Relaxed structures: SbSe

In SbSe, one Se atom in 24 (site 3 of 3) was replaced by S or Cl. All runs used one cell of 48 atoms, in which the atoms and the lattice relaxed.

SbSe (P-3m1), relaxed in r2SCAN+D3(BJ):
{"group": "P-3m1", "cell": {"a": 4.078, "c": 23.145}, "sites": [["Sb", "2c", 0, 0, 0.1243], ["Sb", "2d", "1/3", "2/3", 0.2837], ["Sb", "2d", "1/3", "2/3", 0.5347], ["Se", "2c", 0, 0, 0.3499], ["Se", "2d", "1/3", "2/3", 0.0591], ["Se", "2d", "1/3", "2/3", 0.7953]]}

SbSe (P-3m1), relaxed in rVV10:
{"group": "P-3m1", "cell": {"a": 4.189, "c": 22.87}, "sites": [["Sb", "2c", 0, 0, 0.1216], ["Sb", "2d", "1/3", "2/3", 0.2859], ["Sb", "2d", "1/3", "2/3", 0.5355], ["Se", "2c", 0, 0, 0.3539], ["Se", "2d", "1/3", "2/3", 0.0547], ["Se", "2d", "1/3", "2/3", 0.7954]]}

SbSe (P-3m1), relaxed in r2SCAN+rVV10:
{"group": "P-3m1", "cell": {"a": 4.083, "c": 23.15}, "sites": [["Sb", "2c", 0, 0, 0.1242], ["Sb", "2d", "1/3", "2/3", 0.2837], ["Sb", "2d", "1/3", "2/3", 0.5347], ["Se", "2c", 0, 0, 0.35], ["Se", "2d", "1/3", "2/3", 0.0589], ["Se", "2d", "1/3", "2/3", 0.7954]]}

S substituting for Se (site 3 of 3) in SbSe (P-3m1), 1 in 24, relaxed in r2SCAN+D3(BJ):
{"group": "P3m1", "cell": {"a": 8.144, "c": 23.146}, "sites": [["S", "1a", 0, 0, 0.7955], ["Sb", "1a", 0, 0, 0.2836], ["Sb", "1a", 0, 0, 0.535], ["Sb", "1b", "1/3", "2/3", 0.1238], ["Sb", "1b", "1/3", "2/3", 0.8761], ["Sb", "1c", "2/3", "1/3", 0.466], ["Sb", "1c", "2/3", "1/3", 0.7156], ["Sb", "3d", 0.0001, 0.5, 0.2834], ["Sb", "3d", 0.0003, 0.5001, 0.5353], ["Sb", "3d", 0.1649, 0.3298, 0.7185], ["Sb", "3d", 0.1668, 0.3335, 0.4657], ["Sb", "3d", 0.3295, 0.1648, 0.8739], ["Sb", "3d", 0.3335, 0.1667, 0.1238], ["Se", "1a", 0, 0, 0.0586], ["Se", "1b", "1/3", "2/3", 0.3497], ["Se", "1b", "1/3", "2/3", 0.6539], ["Se", "1c", "2/3", "1/3", 0.2043], ["Se", "1c", "2/3", "1/3", 0.9377], ["Se", "3d", 0.0002, 0.5001, 0.7955], ["Se", "3d", 0.166, 0.3319, 0.9405], ["Se", "3d", 0.1668, 0.3336, 0.2043], ["Se", "3d", 0.3323, 0.1661, 0.6507], ["Se", "3d", 0.3332, 0.1666, 0.3498], ["Se", "3d", 0.5002, 0.0003, 0.0585]]}

S substituting for Se (site 3 of 3) in SbSe (P-3m1), 1 in 24, relaxed in rVV10:
{"group": "P3m1", "cell": {"a": 8.364, "c": 22.858}, "sites": [["S", "1a", 0, 0, 0.7952], ["Sb", "1a", 0, 0, 0.2859], ["Sb", "1a", 0, 0, 0.5359], ["Sb", "1b", "1/3", "2/3", 0.1212], ["Sb", "1b", "1/3", "2/3", 0.8789], ["Sb", "1c", "2/3", "1/3", 0.4652], ["Sb", "1c", "2/3", "1/3", 0.7138], ["Sb", "3d", 0, 0.5, 0.2858], ["Sb", "3d", 0.0003, 0.5002, 0.5362], ["Sb", "3d", 0.1648, 0.3296, 0.7161], ["Sb", "3d", 0.1668, 0.3336, 0.4649], ["Sb", "3d", 0.3298, 0.1649, 0.8764], ["Sb", "3d", 0.3335, 0.1668, 0.1212], ["Se", "1a", 0, 0, 0.0542], ["Se", "1b", "1/3", "2/3", 0.3539], ["Se", "1b", "1/3", "2/3", 0.6494], ["Se", "1c", "2/3", "1/3", 0.2044], ["Se", "1c", "2/3", "1/3", 0.9421], ["Se", "3d", 0.166, 0.332, 0.9448], ["Se", "3d", 0.1668, 0.3336, 0.2044], ["Se", "3d", 0.3321, 0.166, 0.6467], ["Se", "3d", 0.3332, 0.1666, 0.3539], ["Se", "3d", 0.5, 0.0001, 0.7955], ["Se", "3d", 0.5002, 0.0004, 0.0541]]}

S substituting for Se (site 3 of 3) in SbSe (P-3m1), 1 in 24, relaxed in r2SCAN+rVV10:
{"group": "P3m1", "cell": {"a": 8.155, "c": 23.143}, "sites": [["S", "1a", 0, 0, 0.7954], ["Sb", "1a", 0, 0, 0.2836], ["Sb", "1a", 0, 0, 0.5351], ["Sb", "1b", "1/3", "2/3", 0.1237], ["Sb", "1b", "1/3", "2/3", 0.8763], ["Sb", "1c", "2/3", "1/3", 0.466], ["Sb", "1c", "2/3", "1/3", 0.7156], ["Sb", "3d", 0, 0.5, 0.2835], ["Sb", "3d", 0.0003, 0.5001, 0.5354], ["Sb", "3d", 0.1649, 0.3297, 0.7184], ["Sb", "3d", 0.1668, 0.3335, 0.4657], ["Sb", "3d", 0.3296, 0.1648, 0.874], ["Sb", "3d", 0.3334, 0.1667, 0.1238], ["Se", "1a", 0, 0, 0.0584], ["Se", "1b", "1/3", "2/3", 0.3499], ["Se", "1b", "1/3", "2/3", 0.6536], ["Se", "1c", "2/3", "1/3", 0.2043], ["Se", "1c", "2/3", "1/3", 0.9379], ["Se", "3d", 0.0001, 0.5001, 0.7955], ["Se", "3d", 0.166, 0.332, 0.9407], ["Se", "3d", 0.1668, 0.3335, 0.2043], ["Se", "3d", 0.3322, 0.1661, 0.6505], ["Se", "3d", 0.3332, 0.1666, 0.35], ["Se", "3d", 0.5002, 0.0003, 0.0583]]}

Cl substituting for Se (site 3 of 3) in SbSe (P-3m1), 1 in 24, relaxed in r2SCAN+D3(BJ):
{"group": "P3m1", "cell": {"a": 8.182, "c": 23.15}, "sites": [["Cl", "1a", 0, 0, 0.7962], ["Sb", "1a", 0, 0, 0.2847], ["Sb", "1a", 0, 0, 0.5342], ["Sb", "1b", "1/3", "2/3", 0.1259], ["Sb", "1b", "1/3", "2/3", 0.8733], ["Sb", "1c", "2/3", "1/3", 0.4645], ["Sb", "1c", "2/3", "1/3", 0.7167], ["Sb", "3d", 0.0002, 0.5001, 0.5333], ["Sb", "3d", 0.0002, 0.5001, 0.2841], ["Sb", "3d", 0.1661, 0.3323, 0.4644], ["Sb", "3d", 0.1684, 0.3368, 0.7132], ["Sb", "3d", 0.3335, 0.1667, 0.1254], ["Sb", "3d", 0.337, 0.1685, 0.878], ["Se", "1a", 0, 0, 0.0608], ["Se", "1b", "1/3", "2/3", 0.3502], ["Se", "1b", "1/3", "2/3", 0.65], ["Se", "1c", "2/3", "1/3", 0.2056], ["Se", "1c", "2/3", "1/3", 0.9407], ["Se", "3d", 0.0004, 0.5002, 0.7945], ["Se", "3d", 0.167, 0.3339, 0.9404], ["Se", "3d", 0.167, 0.3341, 0.2056], ["Se", "3d", 0.3332, 0.1666, 0.3503], ["Se", "3d", 0.3341, 0.167, 0.649], ["Se", "3d", 0.5004, 0.0007, 0.0609]]}

Cl substituting for Se (site 3 of 3) in SbSe (P-3m1), 1 in 24, relaxed in rVV10:
{"group": "P3m1", "cell": {"a": 8.395, "c": 22.911}, "sites": [["Cl", "1a", 0, 0, 0.7959], ["Sb", "1a", 0, 0, 0.2868], ["Sb", "1a", 0, 0, 0.5352], ["Sb", "1b", "1/3", "2/3", 0.1232], ["Sb", "1b", "1/3", "2/3", 0.8771], ["Sb", "1c", "2/3", "1/3", 0.4637], ["Sb", "1c", "2/3", "1/3", 0.7147], ["Sb", "3d", 0.0003, 0.5001, 0.2861], ["Sb", "3d", 0.1662, 0.3325, 0.4639], ["Sb", "3d", 0.1688, 0.3376, 0.7116], ["Sb", "3d", 0.3334, 0.1667, 0.1225], ["Sb", "3d", 0.3377, 0.1689, 0.8799], ["Sb", "3d", 0.5002, 0.0004, 0.5344], ["Se", "1a", 0, 0, 0.0563], ["Se", "1b", "1/3", "2/3", 0.354], ["Se", "1b", "1/3", "2/3", 0.646], ["Se", "1c", "2/3", "1/3", 0.2055], ["Se", "1c", "2/3", "1/3", 0.9449], ["Se", "3d", 0.0001, 0.5, 0.7946], ["Se", "3d", 0.1666, 0.3332, 0.9443], ["Se", "3d", 0.1671, 0.3342, 0.2054], ["Se", "3d", 0.3329, 0.1665, 0.6457], ["Se", "3d", 0.3332, 0.1666, 0.3541], ["Se", "3d", 0.5003, 0.0006, 0.0564]]}

Cl substituting for Se (site 3 of 3) in SbSe (P-3m1), 1 in 24, relaxed in r2SCAN+rVV10:
{"group": "P3m1", "cell": {"a": 8.189, "c": 23.162}, "sites": [["Cl", "1a", 0, 0, 0.7961], ["Sb", "1a", 0, 0, 0.2849], ["Sb", "1a", 0, 0, 0.5341], ["Sb", "1b", "1/3", "2/3", 0.126], ["Sb", "1b", "1/3", "2/3", 0.8734], ["Sb", "1c", "2/3", "1/3", 0.4645], ["Sb", "1c", "2/3", "1/3", 0.7166], ["Sb", "3d", 0.0002, 0.5001, 0.2842], ["Sb", "3d", 0.0003, 0.5001, 0.5334], ["Sb", "3d", 0.1662, 0.3324, 0.4643], ["Sb", "3d", 0.1684, 0.3368, 0.7131], ["Sb", "3d", 0.3335, 0.1667, 0.1254], ["Sb", "3d", 0.337, 0.1685, 0.8779], ["Se", "1a", 0, 0, 0.0607], ["Se", "1b", "1/3", "2/3", 0.3504], ["Se", "1b", "1/3", "2/3", 0.6497], ["Se", "1c", "2/3", "1/3", 0.2057], ["Se", "1c", "2/3", "1/3", 0.9408], ["Se", "3d", 0.0004, 0.5002, 0.7944], ["Se", "3d", 0.167, 0.3339, 0.9404], ["Se", "3d", 0.1671, 0.3341, 0.2057], ["Se", "3d", 0.3332, 0.1666, 0.3505], ["Se", "3d", 0.3341, 0.167, 0.6488], ["Se", "3d", 0.5004, 0.0008, 0.0608]]}
